Relaxed surfaces of LaGeBiO6 (P312)

Miller indices refer to the conventional cell with roughly a = 5.3 Å, c = 5.1 Å. A slab's termination, or an adsorbate's site, needn't be the most stable one. Unless it was free, the lattice is the bulk crystal's, which may come from another functional.

A (2-1-12) slab (6 Bi, 6 Ge, 6 La and 36 O atoms), relaxed in r2SCAN+rVV10 with the first 18 atoms held:
54
Lattice="7.394 0 0 0 9.096 0 0 0 26.0423" pbc="T T F"
O 3.992 0.122 11.517
O 3.862 2.805 11.645
O 3.713 6.169 11.794
Bi 1.832 3.032 12.097
La 5.529 4.548 12.097
Ge 1.832 6.064 12.097
O 7.345 6.169 12.4
O 7.196 2.805 12.549
O 7.066 0.122 12.677
O 2.127 4.67 13.365
O 1.997 7.353 13.494
O 1.848 1.621 13.642
La 3.664 0 13.945
Ge 7.361 1.516 13.945
Bi 7.361 7.58 13.945
O 5.48 1.621 14.249
O 5.331 7.353 14.397
O 5.201 4.67 14.525
O 7.174 5.852 7.824
O 0.194 1.328 8.093
Bi 5.593 2.759 8.193
O 0.484 2.736 8.315
La 1.803 4.562 8.561
O 3.987 6.112 8.565
Ge 5.792 5.932 8.828
O 3.453 2.862 8.895
O 3.299 0.106 9
O 5.838 4.383 9.693
O 5.507 1.539 9.862
O 5.833 7.303 9.979
La 0.049 0.105 10.194
Ge 3.66 1.532 10.206
Bi 3.7 7.619 10.214
O 1.804 1.586 10.635
O 1.663 7.249 10.592
O 1.5 4.661 10.836
O 0.299 0.113 15.206
O 0.136 2.701 15.45
O 7.389 6.134 15.407
Bi 5.493 3.071 15.828
La 1.75 4.653 15.849
Ge 5.533 6.08 15.836
O 3.36 2.755 16.063
O 3.686 6.087 16.18
O 3.355 8.931 16.349
O 5.894 4.654 17.042
O 5.74 7.41 17.147
Ge 3.401 1.383 17.215
La 7.39 0.014 17.481
O 5.206 1.564 17.477
O 1.315 7.284 17.728
Bi 3.6 7.307 17.85
O 1.605 5.876 17.949
O 2.019 1.304 18.219

A (0001) slab (6 Bi, 6 Ge, 6 La and 36 O atoms), relaxed in r2SCAN+rVV10 with the first 24 atoms held:
54
Lattice="5.2516 0 0 0 9.096 0 0 0 31.2549" pbc="T T F"
O 4.386 1.743 13.025
O 1.549 2.927 13.025
O 4.568 4.426 13.025
O 1.76 6.291 13.025
O 4.175 7.475 13.025
O 1.942 8.974 13.025
Bi 2.626 1.516 14.133
Ge 0 3.032 14.133
Bi 0 6.064 14.133
Ge 2.626 7.58 14.133
O 0.866 1.743 15.242
O 3.702 2.927 15.242
O 0.683 4.426 15.242
O 3.491 6.291 15.242
O 1.077 7.475 15.242
O 3.309 8.974 15.242
La 0 0 16.736
La 2.626 4.548 16.736
O 4.386 1.743 18.23
O 1.549 2.927 18.23
O 4.568 4.426 18.23
O 1.76 6.291 18.23
O 4.175 7.475 18.23
O 1.942 8.974 18.23
O 1.573 2.481 7.697
O 3.262 7.495 7.778
O 4.507 3.612 8.216
Bi 4.938 5.999 8.44
Bi 3.416 1.742 8.572
Ge 0.809 3.112 9.187
Ge 2.584 7.634 9.363
O 0.841 7.566 9.615
O 0.789 4.745 9.938
O 5.158 1.785 9.978
O 2.413 2.731 10.116
O 3.519 6.247 10.059
O 3.092 0 10.178
La 0.026 -0.001 11.482
La 2.678 4.545 11.557
Bi 2.642 1.495 19.29
Ge 5.246 3.043 19.3
Bi 5.232 6.085 19.383
Ge 2.623 7.542 19.371
O 0.872 1.782 20.408
O 3.706 2.926 20.402
O 0.635 4.405 20.486
O 3.464 6.237 20.458
O 1.079 7.48 20.467
O 3.153 9 20.565
La 2.402 4.057 21.962
La 1.232 0.227 22.165
O 2.072 2.086 22.922
O 1.912 6.032 23.365
O 1.885 7.331 23.474

A (0001) slab (6 Bi, 6 Ge, 6 La and 36 O atoms), relaxed in r2SCAN+rVV10 with the first 24 atoms held:
54
Lattice="5.2516 0 0 0 9.096 0 0 0 31.2549" pbc="T T F"
O 4.386 1.743 13.025
O 1.549 2.927 13.025
O 4.568 4.426 13.025
O 1.76 6.291 13.025
O 4.175 7.475 13.025
O 1.942 8.974 13.025
Bi 2.626 1.516 14.133
Ge 0 3.032 14.133
Bi 0 6.064 14.133
Ge 2.626 7.58 14.133
O 0.866 1.743 15.242
O 3.702 2.927 15.242
O 0.683 4.426 15.242
O 3.491 6.291 15.242
O 1.077 7.475 15.242
O 3.309 8.974 15.242
La 0 0 16.736
La 2.626 4.548 16.736
O 4.386 1.743 18.23
O 1.549 2.927 18.23
O 4.568 4.426 18.23
O 1.76 6.291 18.23
O 4.175 7.475 18.23
O 1.942 8.974 18.23
O 1.563 2.489 7.706
O 3.221 7.425 7.76
O 4.498 3.628 8.23
Bi 4.935 5.996 8.434
Bi 3.41 1.754 8.577
Ge 0.803 3.118 9.199
Ge 2.575 7.617 9.353
O 0.837 7.571 9.624
O 0.792 4.749 9.946
O 5.146 1.792 9.986
O 2.405 2.724 10.127
O 3.528 6.254 10.072
O 3.106 9.09 10.137
La 0.02 9.089 11.479
La 2.681 4.548 11.556
Bi 2.642 1.495 19.29
Ge 5.247 3.042 19.299
Bi 5.233 6.085 19.383
Ge 2.622 7.542 19.371
O 0.871 1.78 20.407
O 3.707 2.925 20.402
O 0.635 4.404 20.486
O 3.464 6.237 20.458
O 1.078 7.48 20.467
O 3.152 9 20.566
La 2.404 4.059 21.959
La 1.231 0.23 22.165
O 2.067 2.091 22.92
O 1.917 6.034 23.371
O 1.885 7.332 23.479

A (2-1-12) slab (9 Bi, 9 Ge, 9 La and 54 O atoms), relaxed in r2SCAN+rVV10 with the first 27 atoms held:
81
Lattice="7.394 0 0 0 9.096 0 0 0 31.5875" pbc="T T F"
O 2.127 4.67 13.365
O 1.997 7.353 13.494
O 1.848 1.621 13.642
La 3.664 0 13.945
Ge 7.361 1.516 13.945
Bi 7.361 7.58 13.945
O 5.48 1.621 14.249
O 5.331 7.353 14.397
O 5.201 4.67 14.525
O 0.262 0.122 15.214
O 0.132 2.805 15.342
O 7.377 6.169 15.491
Bi 5.496 3.032 15.794
La 1.799 4.548 15.794
Ge 5.496 6.064 15.794
O 3.616 6.169 16.097
O 3.466 2.805 16.246
O 3.336 0.122 16.374
O 5.791 4.67 17.062
O 5.661 7.353 17.19
O 5.512 1.621 17.339
La 7.328 0 17.642
Ge 3.631 1.516 17.642
Bi 3.631 7.58 17.642
O 1.751 1.621 17.945
O 1.601 7.353 18.094
O 1.471 4.67 18.222
O 7.158 5.838 7.837
O 0.16 1.34 8.099
Bi 5.569 2.774 8.222
O 0.456 2.746 8.338
O 3.976 6.121 8.54
La 1.78 4.571 8.589
Ge 5.776 5.939 8.839
O 3.435 2.877 8.936
O 3.275 0.134 8.991
O 5.811 4.402 9.726
O 5.483 1.547 9.892
O 5.807 7.337 9.956
La 0.035 0.115 10.198
Ge 3.637 1.532 10.228
Bi 3.668 7.628 10.172
O 1.624 7.254 10.569
O 1.792 1.597 10.657
O 1.476 4.646 10.859
O 3.945 0.093 11.529
O 3.852 2.781 11.695
O 3.678 6.154 11.68
Bi 1.834 3.027 12.137
La 5.494 4.493 12.131
Ge 1.817 6.078 12.081
O 7.346 6.153 12.415
O 7.191 2.808 12.564
O 7.084 0.126 12.666
O 3.908 0.126 18.921
O 3.801 2.808 19.023
O 3.646 6.153 19.172
Bi 1.764 3.027 19.451
La 5.498 4.493 19.456
Ge 1.781 6.078 19.507
O 7.141 2.781 19.893
O 7.314 6.154 19.908
O 7.047 0.093 20.058
O 2.122 4.646 20.729
O 1.806 1.597 20.931
O 1.974 7.254 21.019
La 3.564 0.115 21.389
Ge 7.355 1.532 21.359
Bi 7.324 7.628 21.415
O 5.185 7.337 21.632
O 5.509 1.547 21.695
O 5.181 4.402 21.861
O 0.323 0.134 22.597
O 0.164 2.877 22.651
Ge 5.216 5.939 22.748
La 1.818 4.571 22.999
O 7.016 6.121 23.047
O 3.142 2.746 23.25
Bi 5.423 2.774 23.366
O 3.438 1.34 23.489
O 3.834 5.838 23.751
